Relaxed structures: Ibam SiSe2(110) on Fd-3m Si(100)

4 cells of SiSe2(110) on 9 of Si(100), with [1-10] along [011]; the film is strained by +1.4% and −1.5% in the plane and +0.2% along its normal. The learned potential PET-MAD placed the film on the substrate, for up to three pairs of terminations. DFT then relaxed up to 6 Å on each side of the interface, with the rest of the substrate held and the rest of the film rigid, and the same atoms of each slab alone.

The interface (18 H, 64 Se and 185 Si atoms), relaxed in r2SCAN+rVV10:
267
Lattice="11.5209 0 0 0 11.5209 0 0 0 57.6" pbc="T T F"
H 1.923 1.66 7.193
H 5.763 1.66 7.193
H 9.603 1.66 7.193
H 1.923 5.5 7.193
H 5.763 5.5 7.193
H 9.603 5.5 7.193
H 1.923 9.34 7.193
H 5.763 9.34 7.193
H 9.603 9.34 7.193
H 1.915 3.691 8.343
H 5.755 3.691 8.343
H 9.595 3.691 8.343
H 1.915 7.531 8.343
H 5.755 7.531 8.343
H 9.595 7.531 8.343
H 1.915 11.371 8.343
H 5.755 11.371 8.343
H 9.595 11.371 8.343
Si 1.92 2.223 8.567
Si 5.76 2.223 8.567
Si 9.6 2.223 8.567
Si 1.92 6.063 8.567
Si 5.76 6.063 8.567
Si 9.6 6.063 8.567
Si 1.92 9.904 8.567
Si 5.76 9.904 8.567
Si 9.6 9.904 8.567
Si 3.839 1.896 9.858
Si 7.679 1.896 9.858
Si 11.52 1.896 9.858
Si 3.839 5.736 9.858
Si 7.679 5.736 9.858
Si 11.52 5.736 9.858
Si 3.839 9.576 9.858
Si 7.679 9.576 9.858
Si 11.52 9.576 9.858
Si 0 3.818 11.214
Si 3.841 3.818 11.214
Si 7.681 3.818 11.214
Si 0 7.658 11.214
Si 3.841 7.658 11.214
Si 7.681 7.658 11.214
Si 0 11.498 11.214
Si 3.841 11.498 11.214
Si 7.681 11.498 11.214
Si 1.92 0.002 12.571
Si 5.76 0.002 12.571
Si 9.6 0.002 12.571
Si 1.92 3.842 12.571
Si 5.76 3.842 12.571
Si 9.6 3.842 12.571
Si 1.92 7.683 12.571
Si 5.76 7.683 12.571
Si 9.6 7.683 12.571
Si 1.92 1.92 13.925
Si 5.76 1.92 13.925
Si 9.601 1.92 13.925
Si 1.92 5.76 13.925
Si 5.76 5.76 13.925
Si 9.601 5.76 13.925
Si 1.92 9.601 13.925
Si 5.76 9.601 13.925
Si 9.601 9.601 13.925
Si 0 1.92 15.283
Si 3.84 1.92 15.283
Si 7.681 1.92 15.283
Si 0 5.76 15.283
Si 3.84 5.76 15.283
Si 7.681 5.76 15.283
Si 0 9.601 15.283
Si 3.84 9.601 15.283
Si 7.681 9.601 15.283
Si 0 0 16.641
Si 3.84 0 16.641
Si 7.681 0 16.641
Si 0 3.84 16.641
Si 3.84 3.84 16.641
Si 7.681 3.84 16.641
Si 0 7.681 16.641
Si 3.84 7.681 16.641
Si 7.681 7.681 16.641
Si 1.92 0 17.998
Si 5.76 0 17.998
Si 9.601 0 17.998
Si 1.92 3.84 17.998
Si 5.76 3.84 17.998
Si 9.601 3.84 17.998
Si 1.92 7.681 17.998
Si 5.76 7.681 17.998
Si 9.601 7.681 17.998
Si 1.92 1.92 19.356
Si 5.76 1.92 19.356
Si 9.601 1.92 19.356
Si 1.92 5.76 19.356
Si 5.76 5.76 19.356
Si 9.601 5.76 19.356
Si 1.92 9.601 19.356
Si 5.76 9.601 19.356
Si 9.601 9.601 19.356
Si 0 1.92 20.714
Si 3.84 1.92 20.714
Si 7.681 1.92 20.714
Si 0 5.76 20.714
Si 3.84 5.76 20.714
Si 7.681 5.76 20.714
Si 0 9.601 20.714
Si 3.84 9.601 20.714
Si 7.681 9.601 20.714
Si 0 0 22.072
Si 3.84 0 22.072
Si 7.681 0 22.072
Si 0 3.84 22.072
Si 3.84 3.84 22.072
Si 7.681 3.84 22.072
Si 0 7.681 22.072
Si 3.84 7.681 22.072
Si 7.681 7.681 22.072
Si 1.92 0 23.429
Si 5.76 0 23.429
Si 9.601 0 23.429
Si 1.92 3.84 23.429
Si 5.76 3.84 23.429
Si 9.601 3.84 23.429
Si 1.92 7.681 23.429
Si 5.76 7.681 23.429
Si 9.601 7.681 23.429
Si 1.92 1.92 24.787
Si 5.76 1.92 24.787
Si 9.601 1.92 24.787
Si 1.92 5.76 24.787
Si 5.76 5.76 24.787
Si 9.601 5.76 24.787
Si 1.92 9.601 24.787
Si 5.76 9.601 24.787
Si 9.601 9.601 24.787
Si 0.007 1.919 26.041
Si 0 5.782 26.083
Si 0 9.577 26.083
Si 3.834 1.92 26.196
Si 7.684 1.919 26.153
Si 3.831 5.763 26.2
Si 7.684 5.773 26.19
Si 3.831 9.597 26.2
Si 7.684 9.586 26.19
Si 0.033 0.014 27.34
Si 0.034 3.825 27.34
Si 11.506 7.68 27.447
Si 7.681 0.006 27.536
Si 7.681 3.833 27.536
Si 3.851 0.005 27.59
Si 3.852 3.835 27.59
Si 3.762 7.68 27.603
Si 7.678 7.679 27.644
Si 9.704 0.083 28.74
Si 9.704 3.755 28.739
Si 1.847 3.926 28.86
Si 1.77 7.68 28.917
Si 1.847 11.434 28.86
Si 5.78 0.021 28.979
Si 5.78 3.816 28.98
Si 5.659 7.681 29.014
Si 9.664 7.679 28.987
Si 0.935 1.92 29.613
Si 10.545 5.651 29.86
Si 10.544 9.707 29.86
Si 6.637 5.771 30.012
Si 6.64 9.589 30.011
Si 10.124 1.919 30.163
Si 1.367 5.743 30.3
Si 1.366 9.617 30.3
Si 6.338 1.918 30.37
Se 3.998 1.919 31.583
Se 3.474 7.681 31.877
Se 9.401 4.806 31.983
Se 9.401 10.546 31.983
Se 6.003 4.963 32.734
Se 6.003 10.397 32.735
Se 0.164 7.676 32.937
Se 0.568 1.916 33.157
Si 4.463 0.449 33.352
Si 4.464 3.389 33.352
Si 4.224 6.256 33.475
Si 4.225 9.104 33.476
Si 10.339 0.484 33.553
Si 10.339 3.347 33.553
Si 10.053 6.268 33.661
Si 10.053 9.083 33.661
Se 8.657 1.915 34.031
Se 2.715 4.641 34.051
Se 2.715 10.718 34.053
Se 8.36 7.676 34.242
Se 5.09 1.919 34.974
Se 4.727 7.68 35.193
Se 10.693 4.797 35.285
Se 10.693 10.555 35.285
Se 1.086 1.915 36.802
Se 6.846 4.795 36.802
Se 1.086 7.675 36.802
Se 6.846 10.555 36.802
Se 8.886 1.915 38.065
Se 3.126 4.795 38.065
Se 8.886 7.675 38.065
Se 3.126 10.556 38.065
Si 1.43 0.475 38.534
Si 7.194 0.471 38.534
Si 1.433 3.352 38.534
Si 7.19 3.356 38.534
Si 1.43 6.236 38.534
Si 7.194 6.232 38.534
Si 1.433 9.112 38.534
Si 7.19 9.116 38.534
Se 5.5 1.912 39.009
Se 11.26 4.793 39.009
Se 5.5 7.673 39.009
Se 11.26 10.553 39.009
Se 1.771 1.914 40.268
Se 7.531 4.794 40.268
Se 1.771 7.674 40.268
Se 7.531 10.554 40.268
Se 9.385 1.915 41.914
Se 3.624 4.795 41.914
Se 9.385 7.675 41.914
Se 3.624 10.555 41.914
Se 5.664 1.915 43.176
Se 11.425 4.795 43.176
Se 5.664 7.675 43.176
Se 11.425 10.556 43.176
Si 3.972 0.471 43.646
Si 9.729 0.475 43.646
Si 3.968 3.356 43.646
Si 9.732 3.352 43.646
Si 3.972 6.232 43.646
Si 9.729 6.236 43.646
Si 3.968 9.116 43.646
Si 9.732 9.112 43.646
Se 2.277 1.912 44.121
Se 8.038 4.793 44.121
Se 2.277 7.673 44.121
Se 8.038 10.553 44.121
Se 10.069 1.914 45.38
Se 4.309 4.794 45.38
Se 10.069 7.674 45.38
Se 4.309 10.554 45.38
Se 6.293 1.914 47.004
Se 0.532 4.794 47.004
Se 6.293 7.675 47.004
Se 0.532 10.555 47.004
Se 2.586 1.913 48.34
Se 8.346 4.793 48.34
Se 2.586 7.674 48.34
Se 8.346 10.554 48.34
Si 0.87 0.472 48.734
Si 6.626 0.473 48.732
Si 0.866 3.353 48.732
Si 6.63 3.352 48.734
Si 0.87 6.232 48.734
Si 6.626 6.233 48.732
Si 0.866 9.113 48.732
Si 6.63 9.113 48.734
Se 10.678 1.91 49.159
Se 4.917 4.79 49.159
Se 10.678 7.67 49.159
Se 4.917 10.55 49.159
Se 6.955 1.911 50.46
Se 1.194 4.792 50.46
Se 6.955 7.672 50.46
Se 1.194 10.552 50.46

The strained slab of Ibam SiSe2(110) alone (64 Se and 32 Si atoms), relaxed in r2SCAN+rVV10:
96
Lattice="11.5209 0 0 0 11.5209 0 0 0 32" pbc="T T F"
Se 4.139 1.956 6.645
Se 9.901 4.835 6.642
Se 4.14 7.716 6.645
Se 9.902 10.596 6.642
Se 0.43 1.955 7.931
Se 6.19 4.836 7.935
Se 0.43 7.715 7.933
Se 6.189 10.596 7.931
Si 4.481 0.516 8.369
Si 10.243 0.512 8.367
Si 4.482 3.394 8.37
Si 10.241 3.396 8.366
Si 4.481 6.276 8.369
Si 10.242 6.273 8.367
Si 4.482 9.153 8.369
Si 10.242 9.156 8.366
Se 8.524 1.953 8.766
Se 2.763 4.835 8.774
Se 8.524 7.714 8.768
Se 2.764 10.595 8.769
Se 4.829 1.954 10.102
Se 10.587 4.834 10.1
Se 4.829 7.714 10.102
Se 10.588 10.593 10.1
Se 1.049 1.909 11.706
Se 6.809 4.789 11.706
Se 1.049 7.669 11.706
Se 6.809 10.549 11.706
Se 8.849 1.909 12.969
Se 3.088 4.789 12.969
Se 8.849 7.669 12.969
Se 3.088 10.55 12.969
Si 1.393 0.469 13.438
Si 7.157 0.465 13.438
Si 1.396 3.345 13.438
Si 7.153 3.35 13.438
Si 1.393 6.23 13.438
Si 7.157 6.226 13.438
Si 1.396 9.106 13.438
Si 7.153 9.11 13.438
Se 5.462 1.906 13.913
Se 11.223 4.787 13.913
Se 5.462 7.667 13.913
Se 11.223 10.547 13.913
Se 1.733 1.907 15.172
Se 7.494 4.788 15.172
Se 1.733 7.668 15.172
Se 7.494 10.548 15.172
Se 9.347 1.909 16.818
Se 3.587 4.789 16.818
Se 9.347 7.669 16.818
Se 3.587 10.549 16.818
Se 5.627 1.909 18.081
Se 11.387 4.789 18.081
Se 5.627 7.669 18.081
Se 11.387 10.55 18.081
Si 3.934 0.465 18.55
Si 9.695 3.345 18.55
Si 3.934 6.226 18.55
Si 9.695 9.106 18.55
Si 9.691 0.469 18.55
Si 3.931 3.35 18.55
Si 9.691 6.23 18.55
Si 3.931 9.11 18.55
Se 2.24 1.906 19.025
Se 8.001 4.787 19.025
Se 2.24 7.667 19.025
Se 8.001 10.547 19.025
Se 10.032 1.907 20.284
Se 4.272 4.788 20.284
Se 10.032 7.668 20.284
Se 4.272 10.548 20.284
Se 6.255 1.908 21.908
Se 0.495 4.788 21.908
Se 6.255 7.669 21.908
Se 0.495 10.549 21.908
Se 2.549 1.907 23.244
Se 8.309 4.787 23.244
Se 2.549 7.668 23.244
Se 8.309 10.548 23.244
Si 0.832 0.466 23.638
Si 6.589 0.467 23.636
Si 0.828 3.347 23.636
Si 6.593 3.346 23.638
Si 0.832 6.226 23.638
Si 6.589 6.227 23.636
Si 0.828 9.107 23.636
Si 6.593 9.107 23.638
Se 10.64 1.904 24.063
Se 4.88 4.784 24.063
Se 10.64 7.664 24.063
Se 4.88 10.544 24.063
Se 6.918 1.905 25.364
Se 1.157 4.786 25.364
Se 6.918 7.666 25.364
Se 1.157 10.546 25.364
